Relaxed structures from a DFT study of C2H4 adsorbed on bare α-Al2O3(0001)

They can include metastable forms and reference structures, such as a clean host or a free molecule. Learned potentials proposed many of the starting structures, and made any amorphous part.

A slab (Al56C2H4O84), relaxed in r2SCAN+rVV10 with the first 35 atoms held:
146
Lattice="12.5758 0 0 -6.2879 10.891 0 0 0 28" pbc="T T F"
Al 0.001 0 5
Al 8.085 1.556 5
Al 3.594 3.112 5
Al -0.897 4.668 5
Al 7.187 6.224 5
Al 2.696 7.78 5
Al -1.796 9.335 5
O 11.002 0.59 5.137
O 1.299 1.069 5.137
O 3.871 1.453 5.137
O 6.511 2.146 5.137
O 9.383 2.625 5.137
O -0.621 3.009 5.137
O 2.019 3.702 5.137
O 4.892 4.181 5.137
O 7.464 4.565 5.137
O -2.472 5.258 5.137
O 0.401 5.737 5.137
O 2.972 6.121 5.137
O 5.612 6.814 5.137
O -4.091 7.293 5.137
O -1.519 7.677 5.137
O 1.121 8.369 5.137
O 3.994 8.848 5.137
O 6.565 9.233 5.137
O -3.37 9.925 5.137
O -0.498 10.404 5.137
O 2.074 10.789 5.137
Al 5.391 1.038 6.002
Al 0.899 2.594 6.002
Al 8.984 4.149 6.002
Al 4.492 5.705 6.002
Al 0.001 7.261 6.002
Al -4.49 8.817 6.002
Al 3.594 10.373 6.002
Al 2.695 0.52 6.284
Al 10.782 2.075 6.284
Al 6.288 3.631 6.284
Al 1.797 5.185 6.284
Al -2.694 6.742 6.284
Al 5.391 8.299 6.284
Al 0.899 9.854 6.283
O 4.277 0.061 7.283
O 6.792 0.561 7.283
O 9.593 0.934 7.283
O -0.216 1.618 7.279
O 2.302 2.116 7.279
O 5.102 2.49 7.282
O 7.868 3.173 7.284
O 10.38 3.674 7.278
O 0.612 4.047 7.279
O 3.382 4.733 7.278
O 5.895 5.229 7.282
O 8.694 5.602 7.282
O -1.114 6.284 7.283
O 1.403 6.785 7.283
O 4.205 7.159 7.283
O 6.972 7.84 7.282
O -3.088 8.339 7.283
O -0.287 8.713 7.283
O 2.48 9.397 7.283
O 4.997 9.896 7.282
O -4.777 10.264 7.278
Al 0.006 0.003 8.173
Al 8.085 1.556 8.179
Al 3.589 3.116 8.174
Al -0.898 4.662 8.174
Al 7.187 6.224 8.178
Al 2.696 7.779 8.178
Al -1.796 9.335 8.179
Al 5.387 1.039 8.58
Al 0.899 2.594 8.605
Al 8.983 4.149 8.579
Al 4.492 5.705 8.581
Al 0.001 7.258 8.58
Al -4.491 8.817 8.579
Al 3.597 10.374 8.579
O 8.377 0.104 9.482
O 11.173 0.476 9.478
O 1.115 0.958 9.458
O 3.883 1.659 9.48
O 6.681 2.03 9.481
O 9.199 2.537 9.486
O -0.625 3.225 9.458
O 2.207 3.597 9.459
O 4.709 4.093 9.482
O 7.477 4.771 9.482
O -2.306 5.142 9.485
O 0.216 5.645 9.48
O 2.987 6.326 9.483
O 5.784 6.699 9.481
O 8.3 7.202 9.482
O -1.504 7.882 9.482
O 1.292 8.253 9.482
O 3.809 8.759 9.482
O 6.582 9.435 9.484
O -3.202 9.81 9.486
O -0.684 10.315 9.482
Al 2.682 0.533 10.476
Al 10.799 2.079 10.476
Al 6.283 3.63 10.478
Al 1.793 5.169 10.476
Al -2.691 6.739 10.479
Al 5.392 8.303 10.479
Al 0.899 9.854 10.478
Al 0.007 0.018 10.753
Al 8.09 1.557 10.761
Al 3.576 3.11 10.755
Al -0.886 4.653 10.755
Al 7.186 6.224 10.761
Al 2.694 7.774 10.761
Al -1.799 9.34 10.761
O 6.967 0.448 11.622
O 9.612 1.144 11.626
O -0.382 1.542 11.602
O 2.45 2.011 11.605
O 5.103 2.699 11.622
O 7.682 3.079 11.623
O -2.011 3.558 11.638
O 0.629 4.228 11.604
O 3.19 4.632 11.633
O 6.067 5.115 11.624
O 8.706 5.811 11.624
O -1.294 6.181 11.623
O 1.575 6.664 11.625
O 4.216 7.366 11.624
O 6.785 7.747 11.624
O -2.913 8.225 11.624
O -0.278 8.922 11.622
O 2.295 9.301 11.622
O 5.176 9.792 11.623
O -4.771 10.482 11.637
O -2.203 10.864 11.626
Al 5.39 1.039 11.722
Al 8.984 4.15 11.712
Al 4.49 5.704 11.73
Al -0.001 7.26 11.722
Al -4.491 8.818 11.713
Al 3.595 10.372 11.724
Al 0.9 2.594 12.017
H -0.706 2.894 14.037
H 0.842 0.959 14.053
C 1.179 1.96 14.309
C 0.342 3.006 14.302
H 0.684 4.005 14.546
H 2.226 2.072 14.56

A slab (Al56C2H4O84), relaxed in r2SCAN+rVV10 with the first 35 atoms held:
146
Lattice="12.5758 0 0 -6.2879 10.891 0 0 0 28" pbc="T T F"
Al 0.001 0 5
Al 8.085 1.556 5
Al 3.594 3.112 5
Al -0.897 4.668 5
Al 7.187 6.224 5
Al 2.696 7.78 5
Al -1.796 9.335 5
O 11.002 0.59 5.137
O 1.299 1.069 5.137
O 3.871 1.453 5.137
O 6.511 2.146 5.137
O 9.383 2.625 5.137
O -0.621 3.009 5.137
O 2.019 3.702 5.137
O 4.892 4.181 5.137
O 7.464 4.565 5.137
O -2.472 5.258 5.137
O 0.401 5.737 5.137
O 2.972 6.121 5.137
O 5.612 6.814 5.137
O -4.091 7.293 5.137
O -1.519 7.677 5.137
O 1.121 8.369 5.137
O 3.994 8.848 5.137
O 6.565 9.233 5.137
O -3.37 9.925 5.137
O -0.498 10.404 5.137
O 2.074 10.789 5.137
Al 5.391 1.038 6.002
Al 0.899 2.594 6.002
Al 8.984 4.149 6.002
Al 4.492 5.705 6.002
Al 0.001 7.261 6.002
Al -4.49 8.817 6.002
Al 3.594 10.373 6.002
Al 2.695 0.52 6.284
Al 10.782 2.075 6.284
Al 6.288 3.631 6.284
Al 1.797 5.185 6.284
Al -2.694 6.742 6.284
Al 5.391 8.299 6.284
Al 0.899 9.854 6.283
O 4.278 0.061 7.283
O 6.792 0.561 7.283
O 9.593 0.934 7.283
O -0.216 1.618 7.279
O 2.302 2.116 7.279
O 5.102 2.491 7.283
O 7.869 3.173 7.284
O 10.38 3.674 7.278
O 0.612 4.047 7.279
O 3.383 4.733 7.278
O 5.895 5.229 7.282
O 8.695 5.602 7.282
O -1.113 6.285 7.282
O 1.404 6.785 7.283
O 4.205 7.159 7.284
O 6.972 7.84 7.282
O -3.088 8.339 7.283
O -0.287 8.713 7.283
O 2.48 9.397 7.283
O 4.996 9.896 7.282
O -4.777 10.264 7.277
Al 0.006 0.003 8.174
Al 8.085 1.557 8.179
Al 3.589 3.115 8.174
Al -0.898 4.662 8.174
Al 7.188 6.224 8.178
Al 2.696 7.78 8.179
Al -1.796 9.335 8.178
Al 5.388 1.039 8.58
Al 0.899 2.593 8.605
Al 8.984 4.15 8.579
Al 4.492 5.705 8.579
Al 0.001 7.258 8.58
Al -4.491 8.817 8.581
Al 3.597 10.374 8.579
O 8.378 0.104 9.482
O 11.173 0.476 9.48
O 1.114 0.959 9.458
O 3.884 1.659 9.479
O 6.681 2.03 9.482
O 9.199 2.537 9.486
O -0.624 3.224 9.458
O 2.208 3.597 9.458
O 4.709 4.095 9.485
O 7.478 4.77 9.482
O -2.305 5.142 9.484
O 0.216 5.645 9.478
O 2.988 6.324 9.486
O 5.784 6.699 9.482
O 8.3 7.201 9.481
O -1.504 7.882 9.482
O 1.292 8.253 9.482
O 3.808 8.759 9.482
O 6.581 9.435 9.482
O -3.2 9.81 9.483
O -0.683 10.315 9.482
Al 2.683 0.531 10.476
Al 10.799 2.079 10.476
Al 6.284 3.63 10.479
Al 1.791 5.168 10.476
Al -2.691 6.739 10.478
Al 5.393 8.303 10.478
Al 0.899 9.854 10.478
Al 0.009 0.016 10.755
Al 8.091 1.557 10.761
Al 3.576 3.109 10.755
Al -0.885 4.654 10.753
Al 7.188 6.225 10.761
Al 2.694 7.774 10.761
Al -1.8 9.339 10.761
O 6.968 0.448 11.622
O 9.613 1.144 11.626
O -0.381 1.542 11.604
O 2.45 2.01 11.604
O 5.103 2.699 11.623
O 7.683 3.079 11.624
O -2.01 3.559 11.637
O 0.629 4.228 11.603
O 3.19 4.631 11.638
O 6.07 5.115 11.624
O 8.708 5.81 11.624
O -1.294 6.181 11.623
O 1.575 6.663 11.626
O 4.217 7.367 11.623
O 6.787 7.748 11.624
O -2.914 8.226 11.624
O -0.277 8.921 11.622
O 2.295 9.302 11.622
O 5.176 9.791 11.622
O -4.769 10.481 11.633
O -2.202 10.864 11.625
Al 5.39 1.039 11.722
Al 8.985 4.149 11.713
Al 4.492 5.705 11.713
Al 0 7.26 11.724
Al -4.49 8.819 11.729
Al 3.596 10.372 11.721
Al 0.899 2.592 12.016
H -0.498 3.428 14.062
H 1.948 3.828 14.052
C 0.209 2.641 14.309
C 1.531 2.856 14.304
H -0.207 1.67 14.548
H 2.233 2.065 14.539

A slab (Al56C2H4O84), relaxed in r2SCAN+rVV10 with the first 35 atoms held:
146
Lattice="12.5758 0 0 -6.2879 10.891 0 0 0 28" pbc="T T F"
Al 0.001 0 5
Al 8.085 1.556 5
Al 3.594 3.112 5
Al -0.897 4.668 5
Al 7.187 6.224 5
Al 2.696 7.78 5
Al -1.796 9.335 5
O 11.002 0.59 5.137
O 1.299 1.069 5.137
O 3.871 1.453 5.137
O 6.511 2.146 5.137
O 9.383 2.625 5.137
O -0.621 3.009 5.137
O 2.019 3.702 5.137
O 4.892 4.181 5.137
O 7.464 4.565 5.137
O -2.472 5.258 5.137
O 0.401 5.737 5.137
O 2.972 6.121 5.137
O 5.612 6.814 5.137
O -4.091 7.293 5.137
O -1.519 7.677 5.137
O 1.121 8.369 5.137
O 3.994 8.848 5.137
O 6.565 9.233 5.137
O -3.37 9.925 5.137
O -0.498 10.404 5.137
O 2.074 10.789 5.137
Al 5.391 1.038 6.002
Al 0.899 2.594 6.002
Al 8.984 4.149 6.002
Al 4.492 5.705 6.002
Al 0.001 7.261 6.002
Al -4.49 8.817 6.002
Al 3.594 10.373 6.002
Al 2.695 0.52 6.284
Al 10.782 2.075 6.284
Al 6.288 3.631 6.284
Al 1.797 5.185 6.284
Al -2.694 6.742 6.284
Al 5.391 8.299 6.284
Al 0.899 9.854 6.283
O 4.277 0.061 7.283
O 6.792 0.561 7.283
O 9.593 0.934 7.283
O -0.216 1.618 7.279
O 2.302 2.116 7.279
O 5.102 2.49 7.282
O 7.869 3.173 7.284
O 10.38 3.674 7.278
O 0.612 4.047 7.279
O 3.382 4.733 7.278
O 5.895 5.229 7.282
O 8.694 5.602 7.283
O -1.114 6.284 7.283
O 1.403 6.785 7.283
O 4.205 7.159 7.283
O 6.972 7.84 7.282
O -3.088 8.339 7.283
O -0.287 8.713 7.283
O 2.48 9.397 7.283
O 4.997 9.896 7.282
O -4.777 10.264 7.278
Al 0.006 0.003 8.174
Al 8.085 1.556 8.179
Al 3.589 3.116 8.174
Al -0.898 4.662 8.174
Al 7.187 6.224 8.178
Al 2.696 7.779 8.178
Al -1.796 9.335 8.179
Al 5.388 1.039 8.579
Al 0.899 2.594 8.605
Al 8.983 4.149 8.579
Al 4.492 5.705 8.581
Al 0.001 7.258 8.58
Al -4.491 8.817 8.579
Al 3.597 10.374 8.58
O 8.378 0.104 9.482
O 11.174 0.476 9.478
O 1.115 0.958 9.458
O 3.883 1.659 9.48
O 6.681 2.03 9.482
O 9.2 2.537 9.486
O -0.624 3.225 9.459
O 2.207 3.597 9.458
O 4.709 4.093 9.482
O 7.477 4.771 9.482
O -2.306 5.142 9.485
O 0.216 5.645 9.48
O 2.987 6.326 9.483
O 5.784 6.699 9.481
O 8.3 7.202 9.482
O -1.504 7.882 9.482
O 1.292 8.253 9.482
O 3.809 8.759 9.482
O 6.582 9.435 9.485
O -3.202 9.81 9.486
O -0.684 10.315 9.482
Al 2.683 0.533 10.476
Al 10.8 2.079 10.476
Al 6.283 3.63 10.478
Al 1.793 5.17 10.476
Al -2.691 6.739 10.479
Al 5.392 8.302 10.479
Al 0.899 9.854 10.478
Al 0.007 0.018 10.753
Al 8.091 1.558 10.761
Al 3.576 3.111 10.754
Al -0.886 4.653 10.755
Al 7.186 6.224 10.761
Al 2.694 7.774 10.76
Al -1.799 9.34 10.761
O 6.968 0.448 11.622
O 9.612 1.144 11.626
O -0.381 1.542 11.603
O 2.45 2.011 11.604
O 5.103 2.699 11.623
O 7.682 3.08 11.623
O -2.011 3.558 11.638
O 0.629 4.229 11.605
O 3.19 4.632 11.633
O 6.067 5.115 11.624
O 8.706 5.811 11.624
O -1.294 6.182 11.623
O 1.575 6.664 11.625
O 4.216 7.366 11.624
O 6.785 7.747 11.624
O -2.913 8.225 11.624
O -0.277 8.922 11.622
O 2.295 9.302 11.622
O 5.176 9.791 11.623
O -4.771 10.482 11.637
O -2.203 10.864 11.626
Al 5.39 1.039 11.721
Al 8.984 4.149 11.713
Al 4.491 5.704 11.729
Al -0.001 7.26 11.722
Al -4.491 8.818 11.712
Al 3.596 10.372 11.724
Al 0.9 2.595 12.016
H 0.962 0.964 14.054
H -0.707 2.797 14.058
C 1.237 1.986 14.303
C 0.335 2.977 14.307
H 2.279 2.166 14.538
H 0.616 3.996 14.544

A slab (Al56C2H4O84), relaxed in r2SCAN+rVV10 with the first 35 atoms held:
146
Lattice="12.5758 0 0 -6.2879 10.891 0 0 0 28" pbc="T T F"
Al 0.001 0 5
Al 8.085 1.556 5
Al 3.594 3.112 5
Al -0.897 4.668 5
Al 7.187 6.224 5
Al 2.696 7.78 5
Al -1.796 9.335 5
O 11.002 0.59 5.137
O 1.299 1.069 5.137
O 3.871 1.453 5.137
O 6.511 2.146 5.137
O 9.383 2.625 5.137
O -0.621 3.009 5.137
O 2.019 3.702 5.137
O 4.892 4.181 5.137
O 7.464 4.565 5.137
O -2.472 5.258 5.137
O 0.401 5.737 5.137
O 2.972 6.121 5.137
O 5.612 6.814 5.137
O -4.091 7.293 5.137
O -1.519 7.677 5.137
O 1.121 8.369 5.137
O 3.994 8.848 5.137
O 6.565 9.233 5.137
O -3.37 9.925 5.137
O -0.498 10.404 5.137
O 2.074 10.789 5.137
Al 5.391 1.038 6.002
Al 0.899 2.594 6.002
Al 8.984 4.149 6.002
Al 4.492 5.705 6.002
Al 0.001 7.261 6.002
Al -4.49 8.817 6.002
Al 3.594 10.373 6.002
Al 2.695 0.52 6.284
Al 10.782 2.075 6.284
Al 6.288 3.631 6.284
Al 1.797 5.185 6.284
Al -2.694 6.742 6.284
Al 5.391 8.299 6.284
Al 0.899 9.854 6.283
O 4.277 0.061 7.283
O 6.792 0.561 7.283
O 9.593 0.934 7.283
O -0.216 1.618 7.279
O 2.302 2.116 7.279
O 5.102 2.49 7.282
O 7.869 3.173 7.284
O 10.38 3.674 7.278
O 0.612 4.047 7.279
O 3.382 4.733 7.277
O 5.895 5.229 7.282
O 8.694 5.602 7.283
O -1.114 6.285 7.283
O 1.403 6.785 7.283
O 4.205 7.159 7.283
O 6.972 7.84 7.282
O -3.088 8.339 7.283
O -0.287 8.713 7.283
O 2.48 9.397 7.283
O 4.997 9.896 7.282
O -4.777 10.264 7.278
Al 0.006 0.003 8.174
Al 8.085 1.556 8.179
Al 3.589 3.116 8.174
Al -0.898 4.662 8.175
Al 7.187 6.224 8.178
Al 2.696 7.779 8.178
Al -1.796 9.335 8.179
Al 5.388 1.039 8.579
Al 0.9 2.594 8.605
Al 8.984 4.149 8.579
Al 4.492 5.705 8.581
Al 0.001 7.258 8.58
Al -4.491 8.817 8.579
Al 3.597 10.374 8.58
O 8.378 0.104 9.482
O 11.174 0.476 9.478
O 1.115 0.958 9.458
O 3.884 1.659 9.479
O 6.681 2.03 9.482
O 9.2 2.537 9.486
O -0.624 3.225 9.459
O 2.207 3.597 9.458
O 4.709 4.093 9.482
O 7.477 4.771 9.482
O -2.306 5.142 9.485
O 0.216 5.645 9.479
O 2.987 6.326 9.483
O 5.784 6.699 9.481
O 8.3 7.202 9.482
O -1.504 7.882 9.482
O 1.292 8.253 9.482
O 3.809 8.759 9.482
O 6.582 9.435 9.485
O -3.202 9.81 9.486
O -0.684 10.315 9.482
Al 2.683 0.533 10.476
Al 10.8 2.079 10.476
Al 6.283 3.63 10.478
Al 1.793 5.17 10.476
Al -2.691 6.739 10.479
Al 5.392 8.302 10.478
Al 0.9 9.854 10.478
Al 0.007 0.018 10.753
Al 8.091 1.557 10.761
Al 3.577 3.111 10.754
Al -0.886 4.653 10.755
Al 7.186 6.224 10.761
Al 2.694 7.774 10.76
Al -1.799 9.34 10.761
O 6.968 0.448 11.622
O 9.613 1.144 11.626
O -0.381 1.542 11.603
O 2.45 2.011 11.603
O 5.103 2.699 11.622
O 7.682 3.08 11.623
O -2.011 3.558 11.637
O 0.629 4.229 11.605
O 3.19 4.632 11.633
O 6.067 5.115 11.624
O 8.706 5.811 11.624
O -1.294 6.182 11.623
O 1.575 6.664 11.625
O 4.216 7.366 11.624
O 6.785 7.747 11.624
O -2.913 8.225 11.624
O -0.277 8.922 11.622
O 2.295 9.302 11.622
O 5.176 9.791 11.623
O -4.77 10.482 11.637
O -2.203 10.864 11.626
Al 5.39 1.039 11.72
Al 8.984 4.149 11.714
Al 4.491 5.704 11.73
Al 0 7.26 11.723
Al -4.491 8.818 11.712
Al 3.596 10.372 11.725
Al 0.9 2.595 12.016
H 1.002 0.962 14.052
H -0.707 2.76 14.064
C 1.254 1.989 14.303
C 0.332 2.961 14.31
H 2.293 2.191 14.536
H 0.593 3.985 14.549
